Relaxed structures from a DFT study of an adatom of Se on the S face on free-standing monolayer MoSSe (Janus 2H)

They can include metastable forms and reference structures, such as a clean host or a free molecule. Learned potentials proposed many of the starting structures, and made any amorphous part.

A slab (Mo36S36Se37, charge +2), relaxed in r2SCAN+rVV10:
109
Lattice="19.4219 0 0 -9.7109 16.8198 0 0 0 19" pbc="T T F"
Se 0.005 1.877 6.856
Se 3.235 1.867 6.869
Se 6.474 1.869 6.87
Se 9.711 1.867 6.873
Se 12.943 1.866 6.873
Se 16.179 1.879 6.867
Se -1.622 4.669 6.879
Se 1.619 4.676 6.872
Se 4.857 4.671 6.871
Se 8.09 4.67 6.872
Se 11.328 4.674 6.877
Se 14.566 4.671 6.88
Se -3.239 7.476 6.882
Se 0.001 7.473 6.878
Se 3.234 7.474 6.875
Se 6.473 7.476 6.875
Se 9.712 7.472 6.878
Se 12.944 7.472 6.881
Se -4.855 10.275 6.882
Se -1.622 10.276 6.88
Se 1.618 10.28 6.877
Se 4.855 10.273 6.875
Se 8.088 10.275 6.877
Se 11.329 10.277 6.881
Se -6.478 13.079 6.879
Se -3.238 13.082 6.876
Se 0.002 13.079 6.876
Se 3.235 13.079 6.879
Se 6.467 13.075 6.873
Se 9.716 13.07 6.869
Se -8.082 15.883 6.855
Se -4.85 15.882 6.871
Se -1.621 15.882 6.872
Se 1.614 15.886 6.872
Se 4.845 15.879 6.869
Se 8.086 15.879 6.906
Mo 0.033 0.016 8.547
Mo 6.473 0.005 8.564
Mo 16.151 0.026 8.562
Mo -1.609 2.787 8.565
Mo 1.617 2.808 8.561
Mo 4.852 2.8 8.562
Mo 8.095 2.799 8.564
Mo 11.328 2.807 8.567
Mo 14.556 2.797 8.569
Mo -3.237 5.609 8.573
Mo -0.005 5.6 8.569
Mo 3.242 5.602 8.566
Mo 6.473 5.609 8.566
Mo 9.701 5.6 8.569
Mo 12.951 5.601 8.572
Mo -1.612 8.404 8.572
Mo 1.619 8.415 8.569
Mo 4.849 8.403 8.568
Mo 8.096 8.404 8.569
Mo 11.327 8.413 8.573
Mo 14.557 8.403 8.575
Mo -6.471 11.209 8.573
Mo -3.238 11.221 8.572
Mo -0.006 11.209 8.57
Mo 3.244 11.207 8.569
Mo 6.469 11.215 8.568
Mo 9.703 11.207 8.572
Mo -8.101 14.033 8.565
Mo -4.861 14.014 8.567
Mo -1.613 14.013 8.567
Mo 1.617 14.024 8.567
Mo 4.852 14.015 8.57
Mo 8.101 13.974 8.568
Mo -6.471 16.813 8.559
Mo -0.008 16.816 8.565
Mo 3.237 16.813 8.564
S 8.093 15.897 10.049
S 0.009 1.862 10.088
S 3.236 1.866 10.078
S 6.472 1.869 10.083
S 9.709 1.866 10.084
S 12.94 1.864 10.088
S 16.182 1.873 10.088
S -1.617 4.659 10.087
S 1.621 4.67 10.085
S 4.856 4.668 10.084
S 8.087 4.667 10.086
S 11.325 4.67 10.088
S 14.565 4.666 10.089
S -3.236 7.474 10.089
S 0.004 7.47 10.089
S 3.235 7.471 10.086
S 6.472 7.473 10.086
S 9.708 7.47 10.089
S 12.943 7.471 10.092
S -4.855 10.279 10.089
S -1.62 10.278 10.09
S 1.62 10.28 10.089
S 4.855 10.272 10.09
S 8.086 10.273 10.091
S 11.327 10.278 10.09
S -6.482 13.09 10.086
S -3.238 13.087 10.089
S 0.002 13.082 10.089
S 3.234 13.081 10.088
S 6.47 13.075 10.094
S 9.715 13.076 10.09
S -8.091 15.895 10.089
S -4.855 15.886 10.084
S -1.622 15.884 10.084
S 1.615 15.888 10.088
S 4.847 15.886 10.093
Se 8.128 15.939 12.145

A slab (Mo36S36Se37, charge +2), relaxed in r2SCAN+rVV10:
109
Lattice="19.4219 0 0 -9.7109 16.8198 0 0 0 19" pbc="T T F"
Se 3.246 1.873 7.033
Se 6.488 1.866 7.008
Se 9.722 1.87 7.003
Se 12.956 1.878 7.019
Se 4.86 4.684 7.008
Se 8.106 4.679 7
Se 11.343 4.68 7.018
Se 3.232 7.477 7.021
Se 6.481 7.483 7.003
Se 9.725 7.482 7.017
Se 12.954 7.478 7.043
Se -1.632 10.27 7.046
Se 1.607 10.271 7.022
Se 4.854 10.277 7.006
Se 8.105 10.28 7.019
Se -0.012 13.075 7.022
Se 3.23 13.078 7.004
Se 6.475 13.076 7.007
Se -1.619 15.88 7.021
Se 1.617 15.884 7.006
Se 4.851 15.889 7.007
Se 8.088 15.882 7.011
Se -0.011 1.882 7.107
Se 16.194 1.888 7.056
Se -1.626 4.649 7.098
Se 1.613 4.673 7.058
Se 14.576 4.677 7.054
Se -3.239 7.466 7.061
Se -0.011 7.458 7.055
Se -4.864 10.28 7.061
Se 11.339 10.284 7.053
Se -6.497 13.086 7.098
Se -3.257 13.08 7.055
Se 9.733 13.079 7.055
Se -8.087 15.868 7.107
Se -4.857 15.879 7.058
Mo 6.487 0.006 8.721
Mo 9.716 0.004 8.701
Mo 12.944 0 8.702
Mo 4.892 2.824 8.708
Mo 8.106 2.809 8.695
Mo 11.329 2.806 8.705
Mo 14.551 2.803 8.743
Mo 3.249 5.614 8.721
Mo 6.487 5.615 8.695
Mo 9.716 5.609 8.704
Mo 12.946 5.607 8.733
Mo -1.621 8.407 8.747
Mo 1.621 8.408 8.723
Mo 4.862 8.411 8.701
Mo 8.096 8.407 8.705
Mo 11.329 8.407 8.732
Mo 14.561 8.407 8.748
Mo -3.241 11.211 8.747
Mo -0.002 11.212 8.721
Mo 3.236 11.211 8.701
Mo 6.473 11.209 8.702
Mo 9.703 11.199 8.743
Mo -1.619 14.019 8.723
Mo 1.617 14.016 8.701
Mo 4.851 14.014 8.696
Mo 8.084 14.013 8.712
Mo 6.467 16.814 8.712
Mo 9.669 16.795 8.726
Mo 3.266 0.044 8.761
Mo 1.672 2.806 8.761
Mo 17.763 2.788 8.814
Mo 0.006 5.598 8.766
Mo 16.178 5.609 8.77
Mo 12.947 11.206 8.769
Mo -4.859 14.025 8.766
Mo 11.296 13.988 8.814
S 6.508 1.887 10.231
S 9.714 1.873 10.225
S 12.922 1.858 10.239
S 4.889 4.691 10.231
S 8.1 4.676 10.221
S 11.318 4.668 10.238
S 3.255 7.487 10.238
S 6.479 7.476 10.224
S 9.702 7.467 10.238
S 1.627 10.283 10.238
S 4.855 10.279 10.224
S 8.07 10.261 10.238
S 0.008 13.086 10.238
S 3.237 13.081 10.221
S 6.459 13.074 10.226
S -1.6 15.894 10.238
S 1.619 15.884 10.224
S 4.842 15.876 10.226
S 8.055 15.863 10.236
S 0.099 1.841 10.3
S 16.131 1.842 10.271
S 3.322 1.917 10.252
S -1.629 4.686 10.291
S 1.655 4.694 10.272
S 14.543 4.669 10.273
S -3.243 7.485 10.278
S 0.01 7.485 10.268
S 12.938 7.469 10.263
S -4.85 10.268 10.277
S -1.61 10.283 10.262
S 11.315 10.259 10.273
S 9.661 13.048 10.271
S -6.467 13.065 10.291
S -3.223 13.085 10.268
S -4.818 15.905 10.272
S -8.065 15.983 10.299
Se 0.851 0.491 12

A slab (Mo36S36Se37), relaxed in r2SCAN+rVV10:
109
Lattice="19.4219 0 0 -9.7109 16.8198 0 0 0 19" pbc="T T F"
Se 0.003 1.883 6.863
Se 3.238 1.869 6.877
Se 6.475 1.869 6.879
Se 9.711 1.868 6.879
Se 12.948 1.869 6.878
Se 16.182 1.883 6.863
Se -1.618 4.675 6.881
Se 1.62 4.677 6.878
Se 4.856 4.672 6.879
Se 8.093 4.672 6.879
Se 11.33 4.672 6.879
Se 14.566 4.677 6.879
Se -3.236 7.477 6.882
Se 0 7.477 6.882
Se 3.237 7.476 6.881
Se 6.474 7.475 6.879
Se 9.712 7.475 6.879
Se 12.95 7.476 6.881
Se -4.853 10.278 6.882
Se -1.618 10.279 6.884
Se 1.618 10.278 6.883
Se 4.852 10.275 6.879
Se 8.093 10.279 6.878
Se 11.334 10.275 6.879
Se -6.471 13.081 6.881
Se -3.235 13.081 6.882
Se 0 13.081 6.883
Se 3.235 13.08 6.881
Se 6.464 13.073 6.863
Se 9.722 13.073 6.863
Se -8.078 15.881 6.863
Se -4.85 15.884 6.879
Se -1.618 15.884 6.881
Se 1.614 15.884 6.879
Se 4.842 15.88 6.863
Se 8.093 15.885 6.89
Mo 0.029 0.016 8.55
Mo 16.157 0.016 8.55
Mo 8.093 13.983 8.55
Mo 6.475 0 8.571
Mo 9.711 0 8.571
Mo 1.616 2.806 8.566
Mo 4.856 2.803 8.569
Mo 8.093 2.803 8.57
Mo 11.33 2.803 8.569
Mo 14.57 2.806 8.566
Mo 17.804 2.798 8.564
Mo -3.237 5.607 8.571
Mo 0.002 5.607 8.571
Mo 3.238 5.607 8.571
Mo 6.475 5.606 8.57
Mo 9.711 5.606 8.57
Mo 12.948 5.607 8.571
Mo -4.855 8.41 8.573
Mo -1.618 8.409 8.574
Mo 1.619 8.41 8.573
Mo 4.856 8.409 8.571
Mo 8.093 8.41 8.569
Mo 11.33 8.409 8.571
Mo -6.474 11.212 8.571
Mo -3.237 11.213 8.574
Mo 0.001 11.213 8.574
Mo 3.238 11.212 8.571
Mo 6.47 11.214 8.566
Mo 9.716 11.214 8.566
Mo -4.854 14.017 8.571
Mo -1.618 14.016 8.573
Mo 1.618 14.017 8.571
Mo 4.86 14.019 8.565
Mo 11.326 14.019 8.564
Mo -6.472 16.815 8.566
Mo 3.236 16.815 8.566
S 8.093 15.885 10.048
S 0.003 1.865 10.087
S 3.236 1.868 10.088
S 6.474 1.87 10.093
S 9.712 1.87 10.093
S 12.95 1.868 10.089
S 16.183 1.865 10.087
S -1.618 4.666 10.091
S 1.62 4.671 10.093
S 4.857 4.671 10.093
S 8.093 4.672 10.093
S 11.33 4.671 10.093
S 14.566 4.671 10.093
S -3.237 7.474 10.096
S 0.001 7.474 10.096
S 3.239 7.475 10.095
S 6.476 7.475 10.093
S 9.711 7.475 10.093
S 12.948 7.475 10.095
S -4.856 10.279 10.096
S -1.618 10.279 10.097
S 1.62 10.279 10.097
S 4.857 10.278 10.093
S 8.093 10.281 10.089
S 11.329 10.278 10.093
S -6.479 13.085 10.091
S -3.237 13.083 10.096
S 0.001 13.083 10.097
S 3.243 13.085 10.091
S 6.479 13.082 10.087
S 9.707 13.082 10.087
S -8.094 15.89 10.087
S -4.855 15.886 10.093
S -1.618 15.886 10.095
S 1.619 15.886 10.093
S 4.858 15.89 10.087
Se 8.092 15.885 12.137

A slab (Mo36S36Se37, charge +1, net moment 1 μB), relaxed in r2SCAN+rVV10:
109
Lattice="19.4219 0 0 -9.7109 16.8198 0 0 0 19" pbc="T T F"
Se 0.008 1.874 6.862
Se 3.239 1.868 6.869
Se 6.475 1.869 6.864
Se 9.71 1.868 6.863
Se 12.945 1.868 6.865
Se 16.179 1.879 6.857
Se -1.617 4.67 6.868
Se 1.622 4.674 6.865
Se 4.857 4.671 6.863
Se 8.092 4.67 6.86
Se 11.327 4.671 6.861
Se 14.564 4.675 6.863
Se -3.237 7.476 6.862
Se 0.002 7.476 6.864
Se 3.238 7.475 6.863
Se 6.473 7.472 6.861
Se 9.711 7.472 6.86
Se 12.948 7.475 6.861
Se -4.854 10.28 6.863
Se -1.617 10.28 6.865
Se 1.619 10.28 6.866
Se 4.855 10.275 6.866
Se 8.092 10.274 6.861
Se 11.332 10.275 6.864
Se -6.473 13.084 6.87
Se -3.237 13.084 6.867
Se 0.002 13.084 6.868
Se 3.238 13.083 6.872
Se 6.465 13.073 6.863
Se 9.722 13.072 6.858
Se -8.086 15.889 6.869
Se -4.852 15.887 6.867
Se -1.618 15.885 6.866
Se 1.616 15.886 6.868
Se 4.848 15.886 6.869
Se 8.095 15.887 6.911
Mo 0.033 0.029 8.569
Mo 6.477 0.001 8.558
Mo 9.709 0.001 8.558
Mo 12.942 0.001 8.561
Mo 16.153 0.034 8.561
Mo 1.619 2.808 8.559
Mo 4.858 2.805 8.557
Mo 8.093 2.804 8.554
Mo 11.328 2.805 8.555
Mo 14.565 2.806 8.556
Mo 17.802 2.792 8.557
Mo -3.239 5.608 8.555
Mo 0.003 5.607 8.556
Mo 3.24 5.607 8.555
Mo 6.476 5.605 8.553
Mo 9.709 5.605 8.552
Mo 12.945 5.607 8.553
Mo -4.857 8.409 8.553
Mo -1.618 8.409 8.555
Mo 1.621 8.409 8.556
Mo 4.856 8.407 8.555
Mo 8.093 8.406 8.553
Mo 11.33 8.407 8.553
Mo -6.473 11.211 8.556
Mo -3.237 11.214 8.556
Mo 0 11.214 8.558
Mo 3.238 11.213 8.56
Mo 6.477 11.206 8.558
Mo 9.71 11.207 8.555
Mo -4.855 14.02 8.559
Mo -1.618 14.018 8.559
Mo 1.62 14.019 8.561
Mo 4.859 14.018 8.566
Mo 8.098 13.966 8.556
Mo 11.324 14.018 8.562
Mo -6.468 16.817 8.562
S 8.074 15.852 10.034
S 0.008 1.882 10.089
S 3.243 1.872 10.082
S 6.476 1.871 10.08
S 9.71 1.871 10.08
S 12.942 1.874 10.081
S 16.176 1.882 10.089
S -1.619 4.668 10.077
S 1.622 4.679 10.08
S 4.859 4.673 10.079
S 8.093 4.672 10.078
S 11.327 4.674 10.077
S 14.563 4.677 10.077
S -3.238 7.476 10.078
S 0.001 7.475 10.079
S 3.238 7.474 10.08
S 6.475 7.472 10.077
S 9.711 7.472 10.076
S 12.947 7.474 10.077
S -4.855 10.277 10.079
S -1.619 10.277 10.08
S 1.619 10.278 10.081
S 4.858 10.272 10.08
S 8.094 10.268 10.081
S 11.329 10.273 10.077
S -6.475 13.08 10.082
S -3.237 13.082 10.081
S 0 13.082 10.082
S 3.237 13.08 10.086
S 6.471 13.068 10.088
S 9.717 13.066 10.087
S -8.08 15.887 10.09
S -4.847 15.887 10.084
S -1.618 15.886 10.082
S 1.613 15.889 10.084
S 4.845 15.89 10.09
Se 8.055 15.831 12.143

A slab (Mo36S36Se37, charge +1, net moment 1 μB), relaxed in HSE06:
109
Lattice="19.289 0 0 -9.6445 16.7047 0 0 0 19" pbc="T T F"
Se 8.036 4.639 6.847
Se 11.25 4.639 6.848
Se -3.214 7.424 6.849
Se 3.215 7.423 6.85
Se 6.43 7.422 6.848
Se 9.644 7.422 6.847
Se 12.859 7.424 6.847
Se 0.007 1.855 6.869
Se 3.215 1.855 6.863
Se 6.429 1.856 6.852
Se 9.644 1.856 6.851
Se 12.858 1.856 6.859
Se 16.069 1.861 6.862
Se -1.606 4.636 6.86
Se 1.61 4.64 6.856
Se 4.823 4.638 6.85
Se 14.464 4.642 6.853
Se 0.001 7.423 6.851
Se -4.822 10.21 6.85
Se -1.607 10.21 6.85
Se 1.609 10.21 6.852
Se 4.822 10.205 6.855
Se 8.037 10.205 6.855
Se 11.253 10.205 6.853
Se -6.432 12.997 6.862
Se -3.216 12.995 6.854
Se 0.002 12.995 6.854
Se 3.218 12.996 6.863
Se 6.424 12.985 6.863
Se 9.652 12.984 6.859
Se -8.036 15.784 6.875
Se -4.821 15.779 6.858
Se -1.608 15.778 6.853
Se 1.606 15.778 6.858
Se 4.818 15.781 6.872
Se 8.04 15.781 6.928
Mo 6.432 0.002 8.538
Mo 9.642 0.002 8.538
Mo 12.85 0.002 8.549
Mo 1.61 2.793 8.549
Mo 4.825 2.786 8.539
Mo 8.037 2.785 8.533
Mo 11.248 2.786 8.536
Mo 14.463 2.792 8.544
Mo 17.68 2.778 8.549
Mo -3.217 5.57 8.536
Mo 0.003 5.569 8.538
Mo 3.218 5.569 8.535
Mo 6.431 5.567 8.532
Mo 9.643 5.567 8.531
Mo 12.856 5.57 8.532
Mo 4.823 8.348 8.534
Mo 8.037 8.347 8.534
Mo 11.252 8.348 8.532
Mo -4.823 8.352 8.532
Mo -1.607 8.352 8.533
Mo 1.609 8.352 8.534
Mo -6.429 11.134 8.537
Mo -3.215 11.137 8.534
Mo 0.001 11.137 8.535
Mo 3.216 11.135 8.539
Mo 6.428 11.126 8.544
Mo 9.647 11.127 8.542
Mo -4.821 13.923 8.541
Mo -1.607 13.922 8.537
Mo 1.607 13.923 8.542
Mo 0.035 0.029 8.577
Mo 3.224 -0.001 8.551
Mo 16.038 0.035 8.567
Mo 4.825 13.921 8.553
Mo 8.042 13.866 8.557
Mo 11.248 13.919 8.552
S 8.038 4.641 10.049
S 11.248 4.643 10.05
S -3.216 7.427 10.049
S 6.431 7.419 10.05
S 9.645 7.419 10.049
S 12.859 7.424 10.048
S -1.608 10.208 10.05
S 8.013 15.736 10.021
S 0.011 1.885 10.076
S 3.226 1.863 10.062
S 6.434 1.859 10.053
S 9.641 1.86 10.052
S 12.849 1.865 10.059
S 16.06 1.882 10.073
S -1.609 4.645 10.055
S 4.827 4.643 10.052
S 1.613 4.653 10.057
S 14.461 4.652 10.054
S 0 7.427 10.051
S 3.216 7.424 10.051
S -4.821 10.206 10.05
S 1.606 10.206 10.052
S 4.819 10.197 10.055
S 8.038 10.193 10.057
S 11.257 10.197 10.052
S -6.425 12.987 10.058
S -3.212 12.991 10.053
S -0.002 12.991 10.054
S 3.21 12.988 10.06
S 6.419 12.967 10.071
S 9.656 12.966 10.071
S -8.008 15.773 10.076
S -4.808 15.777 10.061
S -1.607 15.777 10.054
S 1.596 15.778 10.059
S 4.796 15.777 10.074
Se 8.007 15.724 12.153

A slab (Mo36S36Se37), relaxed in HSE06:
109
Lattice="19.289 0 0 -9.6445 16.7047 0 0 0 19" pbc="T T F"
Se 0.002 1.867 6.866
Se 3.214 1.856 6.876
Se 6.43 1.856 6.876
Se 9.644 1.856 6.876
Se 12.86 1.855 6.876
Se 16.072 1.867 6.866
Se -1.607 4.641 6.879
Se 1.608 4.644 6.877
Se 4.822 4.64 6.876
Se 8.037 4.64 6.876
Se 11.252 4.64 6.876
Se 14.466 4.644 6.876
Se -3.214 7.425 6.879
Se 0 7.425 6.879
Se 3.214 7.425 6.878
Se 6.43 7.424 6.876
Se 9.645 7.424 6.876
Se 12.86 7.425 6.878
Se -4.821 10.208 6.879
Se -1.607 10.208 6.88
Se 1.607 10.208 6.879
Se 4.819 10.206 6.877
Se 8.037 10.209 6.877
Se 11.255 10.206 6.877
Se -6.428 12.992 6.879
Se -3.214 12.991 6.879
Se 0 12.991 6.879
Se 3.214 12.992 6.879
Se 6.421 12.985 6.866
Se 9.653 12.985 6.866
Se -8.026 15.773 6.866
Se -4.819 15.775 6.876
Se -1.607 15.775 6.878
Se 1.604 15.775 6.876
Se 4.811 15.773 6.866
Se 8.037 15.777 6.894
Mo 0.026 0.015 8.548
Mo 16.048 0.015 8.547
Mo 8.037 13.89 8.548
Mo 6.43 0 8.559
Mo 9.644 0 8.559
Mo 1.605 2.787 8.557
Mo 4.823 2.784 8.558
Mo 8.037 2.784 8.558
Mo 11.252 2.784 8.558
Mo 14.47 2.787 8.557
Mo 17.682 2.779 8.557
Mo -3.216 5.569 8.561
Mo 0.001 5.569 8.561
Mo 3.216 5.568 8.56
Mo 6.43 5.568 8.558
Mo 9.645 5.568 8.558
Mo 12.859 5.568 8.559
Mo -4.822 8.352 8.562
Mo -1.607 8.352 8.562
Mo 1.607 8.352 8.562
Mo 4.823 8.352 8.56
Mo 8.037 8.352 8.558
Mo 11.252 8.352 8.56
Mo -6.429 11.135 8.561
Mo -3.215 11.136 8.562
Mo 0 11.136 8.562
Mo 3.215 11.135 8.561
Mo 6.426 11.138 8.557
Mo 9.649 11.138 8.558
Mo -4.821 13.921 8.561
Mo -1.607 13.92 8.561
Mo 1.606 13.921 8.56
Mo 4.826 13.923 8.557
Mo 11.248 13.923 8.557
Mo -6.428 16.701 8.557
Mo 3.213 16.7 8.557
S 8.037 15.777 10.041
S 0.004 1.855 10.073
S 3.214 1.855 10.072
S 6.43 1.857 10.074
S 9.645 1.857 10.074
S 12.86 1.855 10.072
S 16.07 1.855 10.073
S -1.607 4.636 10.074
S 1.609 4.641 10.076
S 4.823 4.639 10.075
S 8.037 4.64 10.074
S 11.251 4.639 10.074
S 14.466 4.641 10.075
S -3.215 7.424 10.078
S 0 7.424 10.078
S 3.216 7.424 10.076
S 6.431 7.424 10.075
S 9.644 7.424 10.075
S 12.859 7.424 10.076
S -4.822 10.208 10.078
S -1.607 10.208 10.078
S 1.608 10.208 10.078
S 4.822 10.207 10.076
S 8.037 10.21 10.073
S 11.252 10.207 10.076
S -6.433 12.995 10.074
S -3.215 12.993 10.078
S 0 12.993 10.078
S 3.218 12.995 10.074
S 6.432 12.99 10.074
S 9.642 12.99 10.074
S -8.036 15.781 10.073
S -4.821 15.777 10.075
S -1.607 15.777 10.076
S 1.606 15.777 10.075
S 4.821 15.78 10.073
Se 8.036 15.778 12.135

A slab (Mo36S36Se37, charge +2), relaxed in HSE06:
109
Lattice="19.289 0 0 -9.6445 16.7047 0 0 0 19" pbc="T T F"
Se 0.01 1.862 6.862
Se 3.219 1.854 6.873
Se 6.43 1.856 6.867
Se 9.643 1.856 6.867
Se 12.855 1.854 6.869
Se 16.066 1.865 6.859
Se -1.606 4.636 6.874
Se 1.611 4.644 6.867
Se 4.826 4.64 6.865
Se 8.037 4.636 6.861
Se 11.248 4.64 6.863
Se 14.465 4.644 6.866
Se -3.216 7.427 6.864
Se 0.004 7.427 6.865
Se 3.216 7.423 6.865
Se 6.428 7.421 6.865
Se 9.646 7.421 6.864
Se 12.859 7.423 6.863
Se -4.82 10.211 6.867
Se -1.607 10.21 6.868
Se 1.607 10.212 6.87
Se 4.824 10.207 6.873
Se 8.037 10.201 6.862
Se 11.252 10.207 6.871
Se -6.429 12.996 6.877
Se -3.216 12.997 6.872
Se 0.004 12.996 6.874
Se 3.216 12.994 6.878
Se 6.419 12.987 6.874
Se 9.657 12.985 6.868
Se -8.035 15.783 6.878
Se -4.818 15.779 6.872
Se -1.607 15.775 6.869
Se 1.605 15.779 6.873
Se 4.821 15.78 6.88
Se 8.038 15.777 6.922
Mo 6.435 5.566 8.549
Mo 9.639 5.566 8.548
Mo 12.857 5.567 8.549
Mo -1.607 8.35 8.55
Mo 8.038 8.348 8.548
Mo 11.254 8.351 8.55
Mo 14.463 8.353 8.549
Mo 0.025 0.038 8.567
Mo 6.435 0.002 8.555
Mo 9.64 0.001 8.555
Mo 12.854 -0.001 8.559
Mo 16.049 0.043 8.564
Mo 1.608 2.788 8.554
Mo 4.824 2.787 8.552
Mo 8.037 2.784 8.55
Mo 11.252 2.788 8.551
Mo 14.465 2.785 8.552
Mo 17.681 2.762 8.553
Mo -3.216 5.574 8.55
Mo 0.003 5.572 8.551
Mo 3.218 5.567 8.551
Mo 1.612 8.353 8.551
Mo 4.82 8.35 8.552
Mo -6.426 11.134 8.555
Mo -3.212 11.139 8.553
Mo -0.002 11.138 8.555
Mo 3.215 11.135 8.558
Mo 6.441 11.129 8.555
Mo 9.634 11.131 8.553
Mo -8.04 13.924 8.565
Mo -4.826 13.926 8.558
Mo -1.607 13.921 8.556
Mo 1.614 13.926 8.56
Mo 4.823 13.923 8.569
Mo 8.043 13.867 8.563
Mo -6.423 16.7 8.56
S 8.023 15.726 10.05
S 0.012 1.872 10.085
S 3.221 1.859 10.072
S 6.431 1.86 10.071
S 9.645 1.86 10.07
S 12.852 1.86 10.072
S 16.063 1.875 10.085
S -1.608 4.631 10.064
S 1.609 4.649 10.069
S 4.828 4.643 10.069
S 8.037 4.637 10.07
S 11.247 4.644 10.068
S 14.466 4.647 10.067
S -3.217 7.428 10.069
S 0.003 7.427 10.069
S 3.216 7.421 10.071
S 6.429 7.421 10.067
S 9.647 7.421 10.066
S 12.858 7.421 10.068
S -4.818 10.208 10.071
S -1.608 10.203 10.071
S 1.605 10.209 10.073
S 4.829 10.203 10.071
S 8.038 10.192 10.077
S 11.248 10.204 10.068
S -6.429 12.988 10.078
S -3.216 12.995 10.073
S 0.003 12.994 10.074
S 3.212 12.987 10.083
S 6.421 12.978 10.087
S 9.656 12.976 10.087
S -8.03 15.785 10.083
S -4.812 15.781 10.078
S -1.607 15.775 10.075
S 1.6 15.784 10.078
S 4.817 15.785 10.085
Se 7.992 15.666 12.141

A slab (Mo36S36Se37, charge -1, net moment 1 μB), relaxed in r2SCAN+rVV10:
109
Lattice="19.4219 0 0 -9.7109 16.8198 0 0 0 19" pbc="T T F"
Se 0.001 1.869 6.895
Se 3.25 1.865 6.862
Se 6.479 1.867 6.875
Se 9.712 1.867 6.876
Se 12.944 1.867 6.875
Se 16.173 1.865 6.862
Se -1.62 4.685 6.862
Se 1.622 4.685 6.862
Se 4.856 4.672 6.874
Se 8.094 4.672 6.874
Se 11.33 4.672 6.874
Se 14.567 4.672 6.874
Se -3.237 7.48 6.875
Se 0.001 7.478 6.877
Se 3.239 7.48 6.875
Se 6.475 7.476 6.874
Se 9.712 7.476 6.874
Se 12.949 7.476 6.874
Se -4.853 10.28 6.876
Se -1.617 10.28 6.879
Se 1.619 10.28 6.879
Se 4.855 10.28 6.877
Se 8.093 10.279 6.874
Se 11.331 10.279 6.874
Se -6.469 13.08 6.875
Se -3.235 13.082 6.878
Se 0.001 13.082 6.88
Se 3.237 13.082 6.879
Se 6.471 13.08 6.875
Se 9.712 13.083 6.874
Se -8.082 15.877 6.862
Se -4.853 15.885 6.878
Se -1.617 15.884 6.879
Se 1.619 15.884 6.879
Se 4.855 15.884 6.878
Se 8.083 15.877 6.862
Mo 9.712 16.784 8.549
Mo 3.234 0.003 8.561
Mo 6.476 0 8.567
Mo 9.712 0 8.566
Mo 12.948 0 8.566
Mo 16.19 0.003 8.561
Mo 1.651 2.82 8.551
Mo 4.858 2.799 8.56
Mo 8.095 2.804 8.565
Mo 11.329 2.804 8.565
Mo 14.566 2.799 8.559
Mo 17.773 2.82 8.55
Mo -3.233 5.609 8.561
Mo 0.001 5.603 8.559
Mo 3.235 5.609 8.562
Mo 6.475 5.607 8.563
Mo 9.712 5.607 8.561
Mo 12.949 5.607 8.562
Mo -4.856 8.41 8.563
Mo -1.618 8.411 8.566
Mo 1.62 8.411 8.566
Mo 4.858 8.41 8.563
Mo 8.093 8.41 8.563
Mo 11.33 8.41 8.563
Mo -6.473 11.212 8.564
Mo -3.236 11.214 8.567
Mo 0.001 11.213 8.567
Mo 3.238 11.214 8.568
Mo 6.475 11.212 8.565
Mo 9.712 11.213 8.561
Mo -8.087 14.017 8.561
Mo -4.854 14.016 8.564
Mo -1.618 14.017 8.569
Mo 1.62 14.017 8.569
Mo 4.856 14.016 8.565
Mo 8.089 14.017 8.561
S 0.001 1.868 10.041
S 3.24 1.873 10.081
S 6.475 1.87 10.085
S 9.712 1.869 10.086
S 12.949 1.871 10.084
S 16.183 1.873 10.081
S -1.62 4.672 10.081
S 1.622 4.672 10.081
S 4.856 4.67 10.081
S 8.095 4.674 10.083
S 11.329 4.674 10.083
S 14.568 4.67 10.08
S -3.239 7.476 10.084
S 0.001 7.47 10.083
S 3.24 7.476 10.084
S 6.475 7.476 10.083
S 9.712 7.474 10.082
S 12.949 7.476 10.083
S -4.856 10.277 10.085
S -1.617 10.279 10.088
S 1.619 10.279 10.088
S 4.858 10.277 10.086
S 8.096 10.279 10.083
S 11.328 10.279 10.083
S -6.472 13.082 10.084
S -3.238 13.083 10.088
S 0.001 13.081 10.089
S 3.24 13.083 10.088
S 6.474 13.082 10.084
S 9.712 13.082 10.08
S -8.095 15.884 10.082
S -4.859 15.887 10.083
S -1.617 15.887 10.088
S 1.619 15.887 10.088
S 4.861 15.887 10.083
S 8.097 15.884 10.082
Se 0 1.863 12.138
